Relaxed structures: amorphous Mg50Si50 oxynitride with 40% N

A learned potential made each cell by melting and quenching, and DFT then relaxed it at 0 K.

A cell of the glass, with its volume free (Mg22N22O33Si22), relaxed in r2SCAN+rVV10:
99
Lattice="10.4576 0 0 0 10.4576 0 0 0 10.4576" pbc="T T T"
Mg 6.714 4.161 0.022
O 10.196 10.12 0.223
O 5.157 10.106 0.277
N 7.481 5.906 0.549
Si 3.845 3.448 0.648
O 4.888 4.709 0.572
Si 8.701 2.16 0.819
Mg 6.274 1.111 0.942
O 10.303 2.413 1.033
Mg 8.753 9.012 0.971
O 4.506 2.05 1.234
O 2.454 3.813 1.411
Mg 1.205 9.678 1.515
N 0.29 5.855 1.583
N 7.678 3.11 1.68
Mg 5.76 6.288 1.658
Mg 8.706 5.063 1.931
O 7.502 10.323 1.855
Mg 4.378 8.858 1.963
O 1.911 1.18 2.115
Si 0.518 1.882 2.47
Mg 2.166 5.435 2.472
N 10.051 8.557 2.464
O 2.522 8.807 2.642
O 6.301 8.021 2.663
O 4.029 5.944 2.813
Si 10.371 6.928 2.871
Mg 3.735 1.758 3.094
Si 6.791 9.563 3.109
N 9.934 0.819 3.345
N 5.212 10.3 3.318
O 0.155 3.136 3.526
Mg 6.793 3.295 3.527
O 6.403 5.315 3.513
O 9.045 6.228 3.553
O 4.769 3.388 3.7
Si 9.707 9.583 3.792
Si 4.815 5.021 3.887
N 1.297 6.716 3.916
Si 1.947 8.279 4.108
Mg 7.35 7.016 4.197
N 8.049 9.428 4.344
Si 9.693 2.096 4.52
O 3.144 0.758 4.725
Si 4.278 10.044 4.739
N 0.623 9.2 4.885
N 8.066 2.438 4.951
O 3.368 8.573 5.002
Mg 0.589 5.306 5.215
O 2.05 4.095 5.443
O 4.314 5.434 5.398
Mg 1.481 0.44 5.572
Mg 7.251 0.424 5.601
O 0.119 1.732 5.826
O 9.498 4.566 5.984
O 6.579 7.15 5.954
N 5.337 9.994 5.994
Si 8.215 3.604 6.25
Si 3.334 4.447 6.279
O 6.887 4.548 6.34
Mg 4.805 7.833 6.67
Mg 10.391 8.438 6.693
O 4.182 3.213 6.886
Si 6.757 6.023 7.132
O 0.638 6.609 7.062
Si 5.501 0.023 7.551
N 7.072 0.642 7.658
Mg 10.169 1.626 7.69
O 2.878 5.3 7.653
N 8.637 2.969 7.787
Mg 9.597 5.001 7.932
O 5.352 6.2 7.933
O 2.965 7.914 7.914
Si 1.952 6.584 7.987
N 10.291 9.953 7.963
O 4.351 1.007 8.238
N 8.068 6.265 8.161
O 5.282 9.056 8.343
Si 4.513 2.69 8.388
Si 7.415 2.074 8.567
Mg 8.393 9.963 8.856
N 6.049 2.965 9.001
O 1.029 1.495 9.16
Mg 4.261 5.707 9.405
Si 0.71 10.334 9.375
N 3.331 3.088 9.531
O 0.214 4.756 9.543
N 1.867 6.743 9.714
Si 8.009 6.878 9.739
Si 2.909 8.161 9.668
N 7.348 8.496 9.942
Si 5.67 8.758 9.918
N 8.095 1.349 9.991
O 9.661 7.26 10.016
N 2.222 9.658 10.015
Mg 3.537 0.803 10.132
Mg 1.314 3.195 10.123
Si 0.371 6.157 10.403
N 4.401 7.671 10.447

A cell of the glass, with its volume free (Mg22N22O33Si22), relaxed in r2SCAN+rVV10:
99
Lattice="10.4349 0 0 0 10.4349 0 0 0 10.4349" pbc="T T T"
O 6.479 1.051 0.118
Si 7.975 1.687 0.139
N 0.392 2.663 0.081
N 3.797 2.199 0.634
Mg 8.542 4.721 0.635
Mg 9.232 9.152 0.583
O 9.165 0.694 0.85
Si 1.178 4.061 0.759
O 4.32 5.296 0.769
Mg 2.006 9.01 0.799
N 4.019 9.902 0.978
O 7.91 2.971 1.099
Mg 0.702 6.722 1.196
Si 6.916 6.999 1.269
Si 0.139 1.517 1.382
N 1.485 0.497 1.45
Si 3.12 0.918 1.513
N 10.299 4.942 1.475
N 5.385 7.579 1.686
O 7.113 5.503 1.785
Si 4.032 6.476 1.839
O 2.594 7.26 1.761
O 8.211 7.884 1.76
Mg 4.063 3.686 2.036
N 1.93 3.754 2.336
Si 4.933 9.132 2.254
O 6.304 9.983 2.46
O 0.188 7.738 2.781
N 10.168 2.304 2.927
Si 0.236 4.002 2.863
Mg 7.568 2.932 3.058
O 5.602 3.367 3.141
O 3.423 1.108 3.248
Si 9.127 8.049 3.231
O 4.152 5.758 3.299
Mg 6.101 5.204 3.588
Mg 1.916 7.973 3.684
N 4.039 8.897 3.679
N 8.833 9.628 3.65
Mg 1.705 2.072 3.801
Si 7.235 10.174 3.775
O 10.227 4.81 4.156
O 8.484 6.943 4.274
O 1.683 9.889 4.295
N 7.395 1.365 4.369
Si 3.268 10.239 4.358
Mg 9.511 1.001 4.568
Mg 2.942 5.088 4.737
N 7.57 4.407 4.814
Mg 5.904 3.025 5.037
Si 8.913 5.378 4.967
O 2.032 3.446 5.243
O 1.779 6.654 5.155
N 6.576 9.512 5.252
Mg 4.89 8.568 5.588
O 4.693 4.524 5.679
O 0.723 1.395 5.794
O 10.348 8.459 5.812
Si 6.969 0.632 5.902
Mg 8.364 8.597 5.915
N 3.617 10.332 6.05
Si 0.542 7.013 6.22
Mg 1.203 9.946 6.241
N 9.693 5.871 6.432
Si 1.527 2.619 6.546
O 8.434 0.294 6.588
N 5.821 1.665 6.669
O 4.727 6.979 6.691
Si 5.021 5.397 6.974
Si 4.25 1.043 7.16
O 3.038 2.233 7.305
O 7.55 7.704 7.579
O 6.436 4.981 7.755
Mg 8.194 5.847 7.763
N 1.274 7.14 7.762
N 0.732 3.305 7.857
Mg 6.893 2.909 7.952
Mg 3.269 7.071 8.098
O 0.559 9.844 8.118
O 3.94 5.165 8.235
Mg 9.19 0.127 8.319
Mg 0.541 5.343 8.311
N 4.435 0.614 8.845
Mg 2.873 3.498 8.938
Si 1.126 8.481 8.863
N 8.566 2.026 8.978
Si 9.963 3.043 9.044
Si 7.041 8.248 9.001
O 9.228 4.617 9.149
O 5.468 8.602 9.196
O 5.502 3.117 9.314
N 2.822 8.675 9.256
O 8.043 9.397 9.494
Mg 5.396 5.023 9.648
Si 4.173 9.552 9.625
Si 5.061 1.729 10.038
O 1.804 4.886 9.956
O 7.113 6.864 10.03
N 0.354 8.171 10.322

A cell of the glass, with its volume free (Mg22N22O33Si22), relaxed in r2SCAN+rVV10:
99
Lattice="10.5102 0 0 0 10.5102 0 0 0 10.5102" pbc="T T T"
N 1.944 0.769 0.029
Si 6.751 10.499 0.074
O 0.868 6.45 0.167
Mg 2.409 5.104 0.298
N 5.795 1.376 0.357
N 4.321 5.823 0.414
Mg 9.79 2.426 0.459
Mg 4.062 7.968 0.672
Si 9.278 8.762 0.827
O 3.638 2.672 1.055
Si 2.149 1.997 1.269
N 0.962 3.164 1.329
N 7.784 5.62 1.319
O 2.254 8.718 1.273
N 7.8 9.753 1.267
Si 1.516 10.146 1.299
N 10.296 10.13 1.377
Si 5.104 2.156 1.64
Mg 7.758 3.529 1.686
Mg 5.783 5.823 1.78
O 8.74 1.877 2.01
Mg 1.186 7.153 1.985
Si 8.883 0.291 2.211
N 9.612 7.686 2.169
O 5.95 3.396 2.306
O 2.033 5.344 2.276
O 5.328 7.809 2.351
N 2.154 0.764 2.528
Si 8.824 6.176 2.512
Si 0.936 4.199 2.692
O 9.946 4.935 2.859
O 4.823 1.227 3.027
Mg 7.309 8.536 2.972
Si 3.456 0.491 3.691
N 7.825 6.54 3.84
N 8.637 10.294 3.8
Mg 3.041 5.666 3.942
O 1.826 7.241 3.927
Si 4.877 8.209 3.893
O 3.926 3.863 4.024
N 3.599 9.328 4.018
Mg 10.013 8.629 4.075
Mg 5.602 2.934 4.229
N 1.349 3.566 4.228
Mg 0.952 1.045 4.429
O 6.173 8.932 4.519
O 4.536 6.788 4.643
Si 2.212 8.561 4.798
O 7.404 2.215 4.975
Si 2.836 3.092 4.956
N 0.959 9.639 4.966
Si 8.564 0.914 5.071
N 3.017 1.376 5.09
O 9.88 1.833 5.199
Si 8.452 6.416 5.386
Mg 10.317 3.705 5.46
O 9.766 7.337 5.608
O 8.597 4.695 5.714
N 5.916 4.084 6.028
Si 7.471 3.477 6.141
Mg 5.632 6.179 6.144
Mg 7.06 9.079 6.162
O 8.292 0.032 6.413
O 2.6 8.2 6.381
N 3.12 3.772 6.537
O 7.389 6.999 6.495
Mg 0.486 8.607 6.84
Mg 2.617 10.393 6.816
Si 4.71 3.922 7.237
O 0.463 3.768 7.254
O 8.038 2.828 7.485
Si 1.968 3.69 7.808
O 4.6 5.503 7.812
Mg 2.616 6.819 7.941
O 6.294 8.85 7.854
N 0.799 10.354 7.898
Mg 9.212 0.45 8.122
O 0.707 7.154 8.12
O 4.09 10.382 8.239
O 5.092 2.874 8.406
O 2.27 2.184 8.489
Mg 9.492 3.68 8.528
Mg 7.652 7.534 8.533
Si 4.951 9.08 8.716
O 2.267 4.836 8.874
Si 1.143 1.018 8.991
N 4.121 7.667 9.036
O 10.257 1.876 9.212
Mg 6.903 2.384 9.169
O 9.298 5.64 9.186
O 7.643 0.478 9.318
N 6.675 6.004 9.325
Mg 4.045 1.503 9.398
Si 4.994 6.179 9.415
Si 10.397 6.895 9.476
N 9.272 8.174 9.775
N 8.203 3.543 10.207
Si 7.911 5.216 10.155
O 5.586 9.354 10.27

A cell of the glass, with its volume free (Mg22N22O33Si22), relaxed in r2SCAN+rVV10:
99
Lattice="10.4308 0 0 0 10.4308 0 0 0 10.4308" pbc="T T T"
Mg 9.265 3.536 0.111
O 0.631 9.764 0.08
O 0.48 2.394 0.183
N 3.164 3.579 0.217
N 0.744 6.998 0.165
O 4.914 1.435 0.314
O 6.273 4.812 0.489
Mg 2.281 5.623 0.523
Mg 6.579 2.746 0.59
Si 9.463 6.905 0.694
Mg 6.788 8.547 0.938
Mg 9.165 9.826 0.94
Si 1.697 3.021 1.03
Si 3.958 2.377 1.329
N 9.271 5.318 1.316
O 2.62 8.795 1.297
O 3.796 6.419 1.546
N 8.668 8.044 1.638
Mg 1.405 0.158 1.703
O 8.156 2.729 1.781
O 1.309 4.421 1.849
N 2.467 1.823 1.977
O 5.215 8.708 2.009
Mg 5.121 5.032 2.079
Si 3.808 7.941 2.072
O 7.197 0.314 2.209
N 5.086 2.886 2.387
N 9.833 0.587 2.578
Si 10.414 5.157 2.588
Si 8.323 1.388 2.698
Mg 7.901 4.477 2.785
O 0.347 6.509 3.397
Mg 5.787 10.045 3.441
O 1.361 9.761 3.471
O 9.726 4.12 3.608
Mg 9.068 7.707 3.593
O 3.422 7.977 3.691
N 6.156 4.714 3.84
O 3.808 0.03 4.146
Si 0.023 0.19 4.112
Mg 2.658 1.789 4.076
Si 5.153 3.35 4.061
O 8.279 1.831 4.295
Si 2.695 9.309 4.304
N 3.489 3.513 4.684
N 0.724 1.441 5.048
N 6.85 9.01 4.969
N 8.44 6.529 5.12
N 5.746 2.131 5.207
Mg 9.901 3.125 5.203
N 9.714 9.417 5.18
Mg 0.094 6.118 5.402
O 2.69 6.145 5.43
Mg 7.096 5.017 5.592
Mg 4.24 7.19 5.55
Si 7.355 2.032 5.705
Si 2.637 4.59 5.721
O 1.993 8.906 5.7
Si 7.231 7.47 5.806
Si 8.127 9.651 5.99
N 0.947 4.326 6.15
O 5.94 6.556 6.191
N 8.11 3.387 6.427
Si 0.469 8.932 6.433
Mg 4.243 2.529 6.503
Mg 5.608 10.023 6.539
O 2.929 1.071 6.57
Si 1.298 1.16 6.632
N 7.635 0.657 6.655
O 4.315 8.628 6.927
O 0.282 7.434 6.964
O 3.502 4.265 7.135
N 7.831 8.413 7.23
N 0.727 10.213 7.498
Mg 2.836 9.665 7.7
O 0.931 2.301 7.815
Si 0.688 3.952 7.789
Si 8.147 3.739 8.133
O 6.994 4.968 8.327
O 5.401 0.347 8.381
N 9.698 4.462 8.512
Mg 4.432 7.543 8.54
O 4.395 2.707 8.561
Mg 0.034 6.433 8.612
Mg 7.38 0.768 8.662
Si 3.481 4.122 8.844
O 1.837 4.664 8.85
Si 7.682 8.119 8.891
O 4.445 5.494 9.137
Si 4.336 1.194 9.222
O 2.66 8.233 9.157
O 2.867 0.585 9.301
Mg 0.898 0.905 9.275
N 7.826 2.582 9.349
Si 6.118 5.638 9.526
O 8.881 7.143 9.506
N 6.257 7.362 9.538
O 7.822 9.559 9.76
Si 1.63 8.416 10.398

A cell of the glass, with its volume free (Mg22N22O33Si22), relaxed in r2SCAN+rVV10:
99
Lattice="10.4672 0 0 0 10.4672 0 0 0 10.4672" pbc="T T T"
Si 0.077 0.358 0.002
O 9.877 3.836 0.075
N 3.847 10.171 0.11
Mg 3.199 1.546 0.197
O 8.966 10.396 0.266
O 9.475 7.735 0.722
O 6.291 0.608 0.906
N 2.628 4.194 0.91
Mg 1.801 6.106 1.032
O 5.805 8.561 1
O 2.736 7.815 1.136
N 7.131 5.705 1.193
O 0.67 1.119 1.334
Si 4.993 9.925 1.33
Mg 0.668 3.105 1.425
Mg 9.095 5.079 1.351
N 3.823 1.976 2.063
Mg 5.912 2.241 2.137
O 0.209 6.114 2.274
Si 9.986 7.65 2.319
Si 3.484 3.632 2.376
Mg 6.864 8.093 2.513
Si 6.358 5.279 2.642
N 5.092 4.215 2.665
O 0.606 8.793 2.683
O 9.703 3.6 2.766
N 4.148 9.836 2.817
Mg 2.572 8.519 2.996
Mg 0.314 0.202 3.126
Si 3.534 0.857 3.302
N 8.673 7.642 3.399
N 7.354 2.05 3.563
O 5.885 6.578 3.606
O 6.628 9.779 3.634
O 7.605 4.73 3.746
Si 8.48 3.278 3.789
N 2.565 3.974 3.759
O 1.985 0.868 3.875
Mg 1.005 5.249 3.98
Mg 4.02 5.539 4.142
O 2.274 6.851 4.07
Si 7.526 0.494 4.284
N 9.145 10.361 4.353
O 4.376 1.282 4.686
Si 8.862 8.697 4.744
Mg 5.031 9.651 4.822
Mg 7.445 6.476 4.929
Mg 2.482 2.351 5.112
O 3.305 8.845 5.237
O 9.215 2.981 5.268
Si 2.661 7.407 5.591
O 10.116 8.063 5.628
Mg 5.765 2.346 5.688
O 7.633 8.299 5.783
N 7.145 0.746 5.987
N 0.652 4.946 5.987
O 3.672 6.176 6.03
Mg 9.218 0.95 6.136
Si 10.258 3.615 6.432
O 0.828 2.334 6.638
O 3.598 3.038 6.623
Mg 2.606 4.688 6.741
O 8.112 5.871 6.716
O 6.565 3.683 6.881
Mg 10.051 6.348 6.913
O 5.209 9.442 6.895
N 1.706 7.772 6.962
N 0.196 10.346 7.017
Si 0.261 8.71 7.055
Si 6.296 0.107 7.323
Mg 3.259 9.41 7.297
Si 7.746 4.532 7.545
O 5.334 1.458 7.637
Si 1.019 1.082 7.802
N 9.242 3.681 7.827
Si 3.8 2.045 7.917
Mg 7.703 8.081 7.86
N 2.666 0.821 7.969
N 9.72 7.957 8.276
Mg 2.377 6.776 8.553
O 2.718 4.933 8.662
N 6.963 10.008 8.794
Mg 6.174 2.911 8.853
O 7.154 4.729 9.088
O 3.432 8.26 9.054
N 0.16 1.593 9.228
O 6.539 7.159 9.183
N 4.167 2.828 9.397
Si 9.348 2.824 9.372
Mg 5.383 8.698 9.491
N 7.825 2.12 9.696
Si 10.425 7.955 9.836
Si 3.568 4.332 9.906
O 0.964 6.681 9.858
Si 7.525 0.517 10.115
Si 6.409 5.838 10.102
N 0.991 9.387 10.098
O 4.836 5.36 10.182
Si 2.704 8.942 10.406

A cell of the glass, with its volume free (Mg22N22O33Si22), relaxed in r2SCAN+rVV10:
99
Lattice="10.4044 0 0 0 10.4044 0 0 0 10.4044" pbc="T T T"
O 1.038 1.057 0.183
Mg 2.032 5.6 0.278
Si 5.366 6.743 0.284
N 9.414 9.122 0.362
Si 3.789 2.726 0.628
O 1.013 7.358 0.614
Mg 7.38 9.433 0.657
Mg 0.571 2.973 0.841
O 2.519 3.724 0.827
Si 6.435 3.967 0.853
N 3.849 6.396 0.885
Mg 8.969 5.557 0.996
Mg 2.898 8.208 1.026
O 6.4 7.733 1.093
O 3.369 1.198 1.239
O 8.943 1.757 1.164
Si 10.26 8.178 1.503
N 5.038 3.376 1.616
O 0.314 4.935 1.602
Mg 10.096 0.416 1.786
O 7.608 4.421 1.904
O 6.685 0.159 2.29
Mg 3.762 4.921 2.31
O 9.238 7.187 2.347
Mg 4.721 0.502 2.441
N 4.156 9.012 2.388
O 0.511 9.204 2.592
O 0.36 2.751 2.88
Mg 6.023 8.097 3.01
Si 0.509 4.349 3.106
O 2.054 4.696 3.511
Mg 7.98 5.216 3.605
O 9.035 0.477 3.65
Si 7.393 0.286 3.771
O 3.993 1.783 3.788
Si 3.473 8.567 3.798
Mg 9.385 8.765 3.843
Mg 5.398 3.102 3.982
N 2.434 7.29 4.026
O 9.816 4.895 4.225
O 6.753 6.591 4.181
O 7.405 9.089 4.226
N 4.356 5.086 4.448
Mg 10.24 1.772 4.453
Si 2.751 5.736 4.628
N 6.585 1.376 4.82
O 4.796 8.105 4.904
Si 3.1 1.18 4.966
O 6.806 4.226 4.983
N 3.144 9.887 4.952
Si 5.818 5.612 5.14
N 1.596 1.682 5.268
O 10.174 8.169 5.494
Mg 1.683 7.872 5.826
Mg 9.999 6.026 5.855
Mg 6.829 8.254 5.928
N 1.835 5.747 6.07
Si 4.155 9.098 6.084
Mg 7.942 2.937 6.206
Si 5.768 1.012 6.284
O 4.137 1.715 6.428
O 9.845 2.281 6.442
O 5.778 6.354 6.613
Si 1.024 1.934 6.798
N 5.489 9.814 6.78
O 8.497 7.175 6.959
Si 9.435 8.582 6.952
N 8.326 9.79 7.104
N 3.128 8.433 7.243
N 6.675 1.75 7.532
N 2.009 3.193 7.518
Si 1.588 4.859 7.479
O 10.325 5.018 7.567
O 1.391 0.57 7.803
N 7.705 4.311 7.8
Si 3.649 2.775 7.918
N 4.868 3.926 8.029
Mg 4.181 6.042 7.965
N 0.423 8.612 8.009
Si 1.989 9.332 8.138
Si 7.525 0.343 8.221
Mg 7.087 6.294 8.192
Si 6.426 3.3 8.397
Si 9.132 4.627 8.665
O 2.305 5.611 8.724
Mg 4.884 9.203 8.767
O 8.724 1.143 9.05
O 5.374 7.278 9.085
Mg 10.239 10.391 9.328
N 3.609 1.948 9.426
O 6.595 10.023 9.362
O 8.865 6.087 9.481
Mg 10.107 7.558 9.493
N 2.816 9.557 9.658
N 9.663 3.564 9.807
N 6.898 2.872 10.029
Si 2.613 0.738 10.214
Si 8.532 2.364 10.176
O 6.237 5.355 10.381
